Relaxed surfaces of HfNb3C4 (C2/m)

Miller indices refer to the conventional cell with roughly a = 10.6 Å, b = 3.2 Å, c = 5.5 Å, beta = 100.0°. A slab's termination, or an adsorbate's site, needn't be the most stable one. Unless it was free, the lattice is the bulk crystal's, which may come from another functional.

A (31-1) slab (16 C, 4 Hf and 12 Nb atoms), relaxed in r2SCAN:
32
Lattice="6.387 0 0 3.1964 6.3889 0 0 0 21.8179" pbc="T T F"
C 0.028 0.024 7.494
C 3.173 0.025 7.511
C 3.217 3.174 7.503
C 6.363 3.181 7.508
Hf 7.985 4.793 7.563
Nb 1.598 1.592 7.667
Nb 4.783 1.614 7.683
Nb 4.799 4.791 7.681
C 1.611 1.602 9.719
C 4.773 1.608 9.731
C 4.802 4.789 9.735
C 7.975 4.783 9.733
Nb 3.188 3.218 9.822
Nb 6.405 6.358 9.843
Hf 9.57 6.377 9.831
Nb 6.389 3.221 9.854
Hf 1.61 1.608 11.987
Nb 4.775 1.627 11.975
Nb 4.791 4.763 11.964
Nb 7.992 4.766 11.996
C 3.205 3.202 12.085
C 6.378 3.196 12.083
C 6.407 6.376 12.087
C 9.569 6.382 12.099
Nb 6.381 3.193 14.137
Nb 6.397 6.37 14.135
Nb 6.386 0.003 14.151
C 1.569 1.571 14.324
C 4.811 1.57 14.307
Hf 3.195 3.191 14.255
C 4.817 4.804 14.31
C 7.963 4.81 14.315

A (31-1) slab with F added as an adsorbate (16 C, 1 F, 4 Hf and 12 Nb atoms), relaxed in r2SCAN with the first 16 atoms held:
33
Lattice="6.387 0 0 -3.1906 6.3889 0 0 0 21.8179" pbc="T T F"
C 0.028 0.024 6.244
C 3.173 0.025 6.261
C -0.024 3.181 6.258
C 3.217 3.174 6.253
Hf 1.598 4.793 6.313
Nb 1.598 1.592 6.417
Nb 4.783 1.614 6.433
Nb -1.588 4.791 6.431
C 1.611 1.602 8.469
C 4.773 1.608 8.481
C -1.585 4.789 8.485
C 1.588 4.783 8.483
Nb 0.002 3.221 8.604
Nb 3.188 3.218 8.572
Nb 0.018 6.358 8.593
Hf 3.183 6.377 8.581
Nb 4.748 1.669 10.744
Nb -1.61 4.737 10.727
Hf 1.622 1.623 10.757
C -0.009 3.193 10.832
C 3.209 3.197 10.84
Nb 1.637 4.724 10.754
C 0.025 6.379 10.829
C 3.183 6.374 10.846
Nb 0.006 0.001 12.896
Nb -0.015 3.185 12.894
Nb 0.014 6.355 12.875
C 4.816 1.554 13.027
C -1.563 4.799 13.033
C 1.571 4.813 13.04
C 1.555 1.546 13.063
Hf 3.187 3.179 13.345
F 3.202 3.183 15.26

A (31-1) slab with F added as an adsorbate (16 C, 1 F, 4 Hf and 12 Nb atoms), relaxed in r2SCAN with the first 16 atoms held:
33
Lattice="6.387 0 0 -3.1906 6.3889 0 0 0 21.8179" pbc="T T F"
C 0.028 0.024 6.244
C 3.173 0.025 6.261
C -0.024 3.181 6.258
C 3.217 3.174 6.253
Hf 1.598 4.793 6.313
Nb 1.598 1.592 6.417
Nb 4.783 1.614 6.433
Nb -1.588 4.791 6.431
C 1.611 1.602 8.469
C 4.773 1.608 8.481
C -1.585 4.789 8.485
C 1.588 4.783 8.483
Nb 0.002 3.221 8.604
Nb 3.188 3.218 8.572
Nb 0.018 6.358 8.593
Hf 3.183 6.377 8.581
Nb -1.628 4.79 10.724
Hf 1.599 1.588 10.756
Nb 4.813 1.586 10.751
C -0.009 3.2 10.829
C 3.208 3.199 10.829
Nb 1.616 4.794 10.76
C 0.019 6.377 10.842
C 3.18 6.378 10.846
Nb -0.011 3.197 12.88
Nb 0.019 6.366 12.897
C 4.804 1.58 13.037
Hf 3.19 3.19 13.003
C -1.56 4.796 13.041
C 1.569 4.805 13.036
C 1.58 1.586 13.064
Nb 0.014 0.017 13.176
F 3.189 6.368 15.086

A (101) slab (16 C, 4 Hf and 12 Nb atoms), relaxed in r2SCAN:
32
Lattice="3.1935 0 0 0 12.7839 0 0 0 21.8175" pbc="T T F"
C 0 0.011 7.505
C 0 3.19 7.514
C 0 6.336 7.51
C 0 9.638 7.491
Hf 1.597 7.99 7.566
Nb 1.597 1.603 7.684
Nb 1.597 4.763 7.674
Nb 1.597 11.206 7.677
C 1.597 1.608 9.736
C 1.597 4.803 9.709
C 1.597 7.991 9.735
C 1.597 11.159 9.736
Nb 0 3.19 9.842
Nb 0 6.44 9.821
Nb 0 9.546 9.835
Hf 0 12.779 9.85
Nb 1.597 1.605 11.976
Hf 1.597 4.799 11.968
Nb 1.597 8.032 11.983
Nb 1.597 11.139 11.996
C 0 3.187 12.082
C 0 6.42 12.082
C 0 9.587 12.083
C 0 12.776 12.108
Nb 0 0.032 14.144
Nb 0 3.192 14.134
Nb 0 6.373 14.14
C 1.597 1.605 14.303
C 1.597 4.784 14.312
C 1.597 7.94 14.327
Hf 0 9.589 14.251
C 1.597 11.242 14.308

A (101) slab with F added as an adsorbate (32 C, 1 F, 8 Hf and 24 Nb atoms), relaxed in r2SCAN with the first 32 atoms held:
65
Lattice="6.3869 0 0 0 12.7839 0 0 0 21.8175" pbc="T T F"
C 0 9.638 6.241
C 3.193 9.638 6.241
C 0 0.011 6.255
C 3.193 0.011 6.255
C 0 3.19 6.264
C 3.193 3.19 6.264
C 0 6.336 6.26
C 3.193 6.336 6.26
Hf 1.597 7.99 6.316
Hf 4.79 7.99 6.316
Nb 1.597 1.603 6.434
Nb 4.79 1.603 6.434
Nb 1.597 4.763 6.424
Nb 4.79 4.763 6.424
Nb 1.597 11.206 6.427
Nb 4.79 11.206 6.427
C 1.597 1.608 8.486
C 4.79 1.608 8.486
C 1.597 4.803 8.459
C 4.79 4.803 8.459
C 1.597 7.991 8.485
C 4.79 7.991 8.485
C 1.597 11.159 8.486
C 4.79 11.159 8.486
Nb 0 3.19 8.592
Nb 3.193 3.19 8.592
Nb 0 6.44 8.571
Nb 3.193 6.44 8.571
Nb 0 9.546 8.585
Nb 3.193 9.546 8.585
Hf 0 12.779 8.6
Hf 3.193 12.779 8.6
Nb 1.591 1.612 10.724
Nb 4.796 1.612 10.724
Hf 1.595 4.801 10.717
Hf 4.792 4.801 10.718
Nb 1.568 8.047 10.749
Nb 4.819 8.047 10.749
C 0 3.192 10.832
C 3.193 3.188 10.83
C 0 6.422 10.831
C 3.193 6.421 10.828
C 3.193 9.591 10.832
Nb 1.56 11.117 10.77
Nb 4.827 11.117 10.77
C 0 9.591 10.856
C 0 12.776 10.854
C 3.193 12.78 10.855
Nb 0 0.044 12.893
Nb 3.194 0.036 12.883
Nb 0 3.196 12.885
Nb 3.193 3.195 12.881
Nb 0 6.371 12.893
Nb 3.193 6.379 12.881
C 1.596 1.608 13.045
C 4.79 1.608 13.045
Hf 3.193 9.589 13.003
C 1.604 11.257 13.035
C 4.783 11.257 13.035
C 1.597 4.789 13.056
C 4.79 4.789 13.056
C 1.605 7.933 13.058
C 4.782 7.933 13.058
Hf 0 9.591 13.333
F 0.002 9.609 15.263

A (101) slab with F added as an adsorbate (32 C, 1 F, 8 Hf and 24 Nb atoms), relaxed in r2SCAN with the first 32 atoms held:
65
Lattice="6.3869 0 0 0 12.7839 0 0 0 21.8175" pbc="T T F"
C 0 9.638 6.241
C 3.193 9.638 6.241
C 0 0.011 6.255
C 3.193 0.011 6.255
C 0 3.19 6.264
C 3.193 3.19 6.264
C 0 6.336 6.26
C 3.193 6.336 6.26
Hf 1.597 7.99 6.316
Hf 4.79 7.99 6.316
Nb 1.597 1.603 6.434
Nb 4.79 1.603 6.434
Nb 1.597 4.763 6.424
Nb 4.79 4.763 6.424
Nb 1.597 11.206 6.427
Nb 4.79 11.206 6.427
C 1.597 1.608 8.486
C 4.79 1.608 8.486
C 1.597 4.803 8.459
C 4.79 4.803 8.459
C 1.597 7.991 8.485
C 4.79 7.991 8.485
C 1.597 11.159 8.486
C 4.79 11.159 8.486
Nb 0 3.19 8.592
Nb 3.193 3.19 8.592
Nb 0 6.44 8.571
Nb 3.193 6.44 8.571
Nb 0 9.546 8.585
Nb 3.193 9.546 8.585
Hf 0 12.779 8.6
Hf 3.193 12.779 8.6
Nb 1.571 1.627 10.737
Nb 4.816 1.627 10.737
Hf 1.578 4.775 10.733
Hf 4.809 4.775 10.733
Nb 1.593 8.028 10.733
Nb 4.794 8.028 10.733
Nb 1.591 11.138 10.749
Nb 4.795 11.138 10.749
C 0 3.179 10.848
C 3.193 3.183 10.837
C 0 6.417 10.832
C 3.193 6.416 10.824
C 0 9.586 10.832
C 3.193 9.587 10.83
C 0 12.775 10.856
C 3.193 12.774 10.855
Nb 0 0.031 12.895
Nb 3.193 0.028 12.879
Nb 3.193 3.195 12.897
Nb 0 6.378 12.894
Nb 3.193 6.368 12.88
C 1.606 1.596 13.029
C 4.781 1.596 13.028
Hf 0 9.587 13.006
Hf 3.193 9.585 13.001
Nb 0 3.196 13.139
C 1.613 4.8 13.055
C 4.774 4.8 13.054
C 1.595 7.941 13.071
C 4.792 7.941 13.071
C 1.596 11.241 13.051
C 4.791 11.241 13.051
F 6.386 3.193 15.059
